Relaxed crystal structures

CoNi2AlSi5 (C2/c), relaxed in r2SCAN:
{"group": "C2/c", "cell": {"a": 12.033, "b": 5.384, "c": 7.631, "beta": 108.65}, "sites": [["Co", "4a", 0, 0, 0], ["Ni", "8f", 0.1713, 0.4914, 0.3359], ["Al", "4e", 0, 0.7463, 0.25], ["Si", "4e", 0, 0.2436, 0.25], ["Si", "8f", 0.163, 0.2523, 0.5833], ["Si", "8f", 0.1646, 0.2483, 0.0811]]}
